Relaxed structures: NaRa2O6Br

Biaxial strain was applied to NaRa2O6Br in the (001) plane. Positive strain is tensile. Indices refer to the conventional cell of the ordered crystal (Fm-3m). The atoms and the rest of the lattice relaxed, so that the only stress is the imposed one.

NaRa2O6Br (Fm-3m), relaxed in HSE06 (our DFT code):
{"group": "Fm-3m", "cell": {"a": 8.342}, "sites": [["Br", "4b", 0, 0, 0.5], ["Na", "4a", 0, 0, 0], ["O", "24e", 0, 0, 0.2863], ["Ra", "8c", 0.25, 0.25, 0.25]]}

NaRa2O6Br (Fm-3m), relaxed in optB88-vdW (VASP):
{"group": "Fm-3m", "cell": {"a": 8.396}, "sites": [["Br", "4b", 0, 0, 0.5], ["Na", "4a", 0, 0, 0], ["O", "24e", 0, 0, 0.2802], ["Ra", "8c", 0.25, 0.25, 0.25]]}

NaRa2O6Br (Fm-3m), relaxed in LAK (VASP):
{"group": "Fm-3m", "cell": {"a": 8.417}, "sites": [["Br", "4b", 0, 0, 0.5], ["Na", "4a", 0, 0, 0], ["O", "24e", 0, 0, 0.2835], ["Ra", "8c", 0.25, 0.25, 0.25]]}

NaRa2O6Br (Fm-3m), relaxed in N12-SX (VASP):
{"group": "Fm-3m", "cell": {"a": 8.381}, "sites": [["Br", "4b", 0, 0, 0.5], ["Na", "4a", 0, 0, 0], ["O", "24e", 0, 0, 0.2861], ["Ra", "8c", 0.25, 0.25, 0.25]]}

NaRa2O6Br (Fm-3m), -0.5% biaxial strain in the (001) plane, relaxed in HSE06 (our DFT code):
{"group": "I4/mmm", "cell": {"a": 5.871, "c": 8.378}, "sites": [["Br", "2b", 0, 0, 0.5], ["Na", "2a", 0, 0, 0], ["O", "4e", 0, 0, 0.287], ["O", "8h", 0.2145, 0.2145, 0.5], ["Ra", "4d", 0, 0.5, 0.25]]}

NaRa2O6Br (Fm-3m), -0.5% biaxial strain in the (001) plane, relaxed in PBEsol (our DFT code):
{"group": "I4/mmm", "cell": {"a": 5.845, "c": 8.342}, "sites": [["Br", "2b", 0, 0, 0.5], ["Na", "2a", 0, 0, 0], ["O", "4e", 0, 0, 0.2831], ["O", "8h", 0.2183, 0.2183, 0.5], ["Ra", "4d", 0, 0.5, 0.25]]}

NaRa2O6Br (Fm-3m), -0.5% biaxial strain in the (001) plane, relaxed in r2SCAN (our DFT code):
{"group": "I4/mmm", "cell": {"a": 5.88, "c": 8.395}, "sites": [["Br", "2b", 0, 0, 0.5], ["Na", "2a", 0, 0, 0], ["O", "4e", 0, 0, 0.2847], ["O", "8h", 0.2168, 0.2168, 0.5], ["Ra", "4d", 0, 0.5, 0.25]]}

NaRa2O6Br (Fm-3m), -0.5% biaxial strain in the (001) plane, relaxed in LAK (VASP):
{"group": "I4/mmm", "cell": {"a": 5.922, "c": 8.455}, "sites": [["Br", "2b", 0, 0, 0.5], ["Na", "2a", 0, 0, 0], ["O", "4e", 0, 0, 0.2843], ["O", "8h", 0.2173, 0.2173, 0.5], ["Ra", "4d", 0, 0.5, 0.25]]}

NaRa2O6Br (Fm-3m), -1% biaxial strain in the (001) plane, relaxed in HSE06 (our DFT code):
{"group": "I4/mmm", "cell": {"a": 5.842, "c": 8.416}, "sites": [["Br", "2b", 0, 0, 0.5], ["Na", "2a", 0, 0, 0], ["O", "4e", 0, 0, 0.2878], ["O", "8h", 0.2153, 0.2153, 0.5], ["Ra", "4d", 0, 0.5, 0.25]]}

NaRa2O6Br (Fm-3m), -1% biaxial strain in the (001) plane, relaxed in PBEsol (our DFT code):
{"group": "I4/mmm", "cell": {"a": 5.815, "c": 8.377}, "sites": [["Br", "2b", 0, 0, 0.5], ["Na", "2a", 0, 0, 0], ["O", "4e", 0, 0, 0.2838], ["O", "8h", 0.2191, 0.2191, 0.5], ["Ra", "4d", 0, 0.5, 0.25]]}

NaRa2O6Br (Fm-3m), -1% biaxial strain in the (001) plane, relaxed in r2SCAN (our DFT code):
{"group": "I4/mmm", "cell": {"a": 5.851, "c": 8.432}, "sites": [["Br", "2b", 0, 0, 0.5], ["Na", "2a", 0, 0, 0], ["O", "4e", 0, 0, 0.2855], ["O", "8h", 0.2176, 0.2176, 0.5], ["Ra", "4d", 0, 0.5, 0.25]]}

NaRa2O6Br (Fm-3m), -1% biaxial strain in the (001) plane, relaxed in LAK (VASP):
{"group": "I4/mmm", "cell": {"a": 5.892, "c": 8.495}, "sites": [["Br", "2b", 0, 0, 0.5], ["Na", "2a", 0, 0, 0], ["O", "4e", 0, 0, 0.2851], ["O", "8h", 0.218, 0.218, 0.5], ["Ra", "4d", 0, 0.5, 0.25]]}

NaRa2O6Br (Fm-3m), -1.5% biaxial strain in the (001) plane, relaxed in HSE06 (our DFT code):
{"group": "I4/mmm", "cell": {"a": 5.812, "c": 8.454}, "sites": [["Br", "2b", 0, 0, 0.5], ["Na", "2a", 0, 0, 0], ["O", "4e", 0, 0, 0.2887], ["O", "8h", 0.216, 0.216, 0.5], ["Ra", "4d", 0, 0.5, 0.25]]}

NaRa2O6Br (Fm-3m), -1.5% biaxial strain in the (001) plane, relaxed in PBEsol (our DFT code):
{"group": "I4/mmm", "cell": {"a": 5.786, "c": 8.414}, "sites": [["Br", "2b", 0, 0, 0.5], ["Na", "2a", 0, 0, 0], ["O", "4e", 0, 0, 0.2846], ["O", "8h", 0.2198, 0.2198, 0.5], ["Ra", "4d", 0, 0.5, 0.25]]}

NaRa2O6Br (Fm-3m), -1.5% biaxial strain in the (001) plane, relaxed in r2SCAN (our DFT code):
{"group": "I4/mmm", "cell": {"a": 5.821, "c": 8.471}, "sites": [["Br", "2b", 0, 0, 0.5], ["Na", "2a", 0, 0, 0], ["O", "4e", 0, 0, 0.2863], ["O", "8h", 0.2183, 0.2183, 0.5], ["Ra", "4d", 0, 0.5, 0.25]]}

NaRa2O6Br (Fm-3m), -1.5% biaxial strain in the (001) plane, relaxed in optB88-vdW (VASP):
{"group": "I4/mmm", "cell": {"a": 5.848, "c": 8.5}, "sites": [["Br", "2b", 0, 0, 0.5], ["Na", "2a", 0, 0, 0], ["O", "4e", 0, 0, 0.2822], ["O", "8h", 0.2219, 0.2219, 0.5], ["Ra", "4d", 0, 0.5, 0.25]]}

NaRa2O6Br (Fm-3m), -1.5% biaxial strain in the (001) plane, relaxed in LAK (VASP):
{"group": "I4/mmm", "cell": {"a": 5.862, "c": 8.537}, "sites": [["Br", "2b", 0, 0, 0.5], ["Na", "2a", 0, 0, 0], ["O", "4e", 0, 0, 0.286], ["O", "8h", 0.2188, 0.2188, 0.5], ["Ra", "4d", 0, 0.5, 0.25]]}

NaRa2O6Br (Fm-3m), -1.5% biaxial strain in the (001) plane, relaxed in N12-SX (VASP):
{"group": "I4/mmm", "cell": {"a": 5.838, "c": 8.497}, "sites": [["Br", "2b", 0, 0, 0.5], ["Na", "2a", 0, 0, 0], ["O", "4e", 0, 0, 0.2886], ["O", "8h", 0.2162, 0.2162, 0.5], ["Ra", "4d", 0, 0.5, 0.25]]}

NaRa2O6Br (Fm-3m), -1.5% biaxial strain in the (001) plane, other dimensions held, relaxed in HSE06 (our DFT code):
{"group": "I4/mmm", "cell": {"a": 5.812, "c": 8.345}, "sites": [["Br", "2b", 0, 0, 0.5], ["Na", "2a", 0, 0, 0], ["O", "4e", 0, 0, 0.2866], ["O", "8h", 0.2159, 0.2159, 0.5], ["Ra", "4d", 0, 0.5, 0.25]]}

NaRa2O6Br (Fm-3m), -1.5% biaxial strain in the (001) plane, other dimensions held, relaxed in PBEsol (our DFT code):
{"group": "I4/mmm", "cell": {"a": 5.786, "c": 8.307}, "sites": [["Br", "2b", 0, 0, 0.5], ["Na", "2a", 0, 0, 0], ["O", "4e", 0, 0, 0.2826], ["O", "8h", 0.2197, 0.2197, 0.5], ["Ra", "4d", 0, 0.5, 0.25]]}

NaRa2O6Br (Fm-3m), -1.5% biaxial strain in the (001) plane, other dimensions held, relaxed in r2SCAN (our DFT code):
{"group": "I4/mmm", "cell": {"a": 5.821, "c": 8.357}, "sites": [["Br", "2b", 0, 0, 0.5], ["Na", "2a", 0, 0, 0], ["O", "4e", 0, 0, 0.2842], ["O", "8h", 0.2182, 0.2182, 0.5], ["Ra", "4d", 0, 0.5, 0.25]]}

NaRa2O6Br (Fm-3m), -1.5% biaxial strain in the (001) plane, other dimensions held, relaxed in LAK (VASP):
{"group": "I4/mmm", "cell": {"a": 5.862, "c": 8.416}, "sites": [["Br", "2b", 0, 0, 0.5], ["Na", "2a", 0, 0, 0], ["O", "4e", 0, 0, 0.2838], ["O", "8h", 0.2187, 0.2187, 0.5], ["Ra", "4d", 0, 0.5, 0.25]]}
